Relaxed point defects in Cs3AgLa4Te8 (R3m)

Each is one defect in a periodic cell, named by the atoms that it adds and removes. Nearby atoms may have rearranged, and its site needn't be the most stable one. Unless it was free, the lattice is the bulk crystal's, which may come from another functional.

La in place of one Te atom (Ag3Cs9La13Te23, charge +2, atomic moments summing to 0.5 μB), loosely relaxed in r2SCAN:
48
Lattice="9.4631 0 0 4.7315 8.1953 0 0 0 27.2043" pbc="T T T"
Te 6.814 1.319 2.324
Te 9.78 5.519 2.604
Te 2.424 1.221 2.897
Te 5.001 5.617 3.15
La 7.474 3.906 3.978
La 9.135 0.354 4.131
La 9.599 8.178 4.45
La 2.429 3.988 4.465
Te 5.012 2.881 6.214
Te 9.54 2.709 6.257
Ag 8.844 5.677 6.265
La 5.646 5.957 6.334
Te 11.967 6.737 6.334
Cs 7.104 1.416 9.353
Cs 2.365 1.486 9.475
Cs 4.41 5.398 9.739
Te 9.432 0.044 11.94
Te 4.728 0.058 11.962
Te 7.01 4.11 11.965
Te 11.759 4.081 12.07
La 9.38 2.79 13.746
La 7.111 6.849 13.687
La 4.694 2.729 13.752
La 11.765 6.853 13.755
Te 2.294 1.379 15.493
Te 4.754 5.482 15.506
Te 9.434 5.503 15.46
Te 7.077 1.417 15.55
Ag 14.137 8.187 15.94
Cs 4.739 0.013 18.22
Cs 2.39 4.13 18.215
Cs 7.167 4.146 18.239
Te 4.819 2.745 20.922
Te 9.555 2.742 20.895
Te 7.186 6.844 20.896
Te 11.889 6.84 20.896
La 4.825 5.524 22.544
La 2.433 1.357 22.559
La 7.231 1.36 22.561
La 9.532 5.47 22.552
Te 0.121 0.019 24.363
Te 2.467 4.13 24.388
Te 7.159 4.112 24.437
Te 9.606 8.171 24.443
Ag 4.8 2.706 24.703
Cs 9.626 2.718 26.895
Cs 12.075 6.769 26.912
Cs 7.23 6.892 26.973

La in place of one Ag atom (Ag2Cs9La13Te24, charge +2), loosely relaxed in r2SCAN:
48
Lattice="9.4631 0 0 4.7315 8.1953 0 0 0 27.2043" pbc="T T T"
Cs 9.45 2.725 0.073
Cs 7.085 6.814 0.078
Cs 11.833 6.825 0.098
Te 4.727 5.465 2.75
Te 9.453 5.454 2.742
Te 2.321 1.34 2.752
Te 7.106 1.357 2.751
La 4.723 0.045 4.48
La 2.4 4.066 4.485
La 7.054 4.072 4.5
La 14.17 8.174 4.482
Te 4.732 2.731 6.332
Te 11.796 6.817 6.348
Te 9.492 2.694 6.366
Te 7.094 6.874 6.365
Ag 9.418 5.425 6.64
Cs 2.428 1.397 9.074
Cs 7.063 1.379 9.059
Cs 4.729 5.433 9.055
Te 0.015 0.009 11.997
Te 4.745 0.152 12.193
Te 2.504 4.033 12.191
Te 6.984 4.031 12.153
La 9.47 2.752 13.693
La 7.117 6.826 13.695
La 11.843 6.838 13.706
La 4.758 2.748 13.943
Te 9.466 5.461 15.441
Te 2.144 1.237 15.779
Te 7.329 1.234 15.781
Te 4.734 5.727 15.783
La 0.008 0.011 17.872
Cs 4.738 0.019 18.051
Cs 2.383 4.094 18.056
Cs 7.101 4.102 18.077
Te 9.466 2.536 20.405
Te 6.935 6.926 20.406
Te 11.997 6.925 20.42
Te 4.725 2.725 20.755
La 9.441 5.448 22.192
La 2.286 1.316 22.374
La 7.164 1.327 22.372
La 4.735 5.536 22.368
Te 7.144 4.131 24.045
Te 11.771 4.173 24.048
Te 9.493 8.1 24.053
Ag 4.698 2.704 24.248
Te 14.191 8.191 24.173

La in place of one Ag atom (Ag2Cs9La13Te24, charge +1, atomic moments summing to 0.4 μB), relaxed in r2SCAN:
48
Lattice="9.4631 0 0 4.7315 8.1953 0 0 0 27.2043" pbc="T T T"
Te 2.322 1.339 2.743
Te 7.113 1.355 2.74
Te 4.731 5.468 2.741
Te 9.457 5.457 2.735
La 4.726 0.046 4.465
La 2.402 4.066 4.47
La 7.058 4.071 4.484
La 14.174 8.173 4.468
Te 4.734 2.733 6.313
Te 11.797 6.818 6.332
Te 9.495 2.692 6.352
Te 7.096 6.874 6.351
Ag 9.419 5.424 6.621
Cs 7.059 1.384 9.136
Cs 4.73 5.427 9.133
Cs 2.432 1.401 9.153
Te 0.011 0.004 11.967
Te 4.735 0.121 12.168
Te 2.498 4.031 12.17
Te 6.974 4.023 12.154
La 9.469 2.736 13.721
La 7.1 6.817 13.722
La 11.85 6.834 13.725
La 4.736 2.708 13.985
Te 9.469 5.463 15.436
Te 2.143 1.23 15.772
Te 7.321 1.228 15.765
Te 4.729 5.714 15.788
Cs 4.734 0.005 18.065
Cs 7.119 4.096 18.076
Cs 11.82 4.093 18.074
La 4.728 8.157 18.074
Te 9.461 2.53 20.401
Te 6.938 6.93 20.401
Te 11.996 6.946 20.428
Te 4.738 2.742 20.709
La 9.451 5.503 22.161
La 4.734 5.534 22.347
La 2.301 1.345 22.381
La 7.153 1.357 22.388
Te 7.187 4.135 24.103
Te 11.737 4.155 24.084
Te 9.484 8.128 24.084
Ag 4.71 2.753 24.197
Te 4.734 8.187 24.205
Cs 9.46 2.731 27.163
Cs 7.091 6.814 27.173
Cs 11.838 6.819 27.189
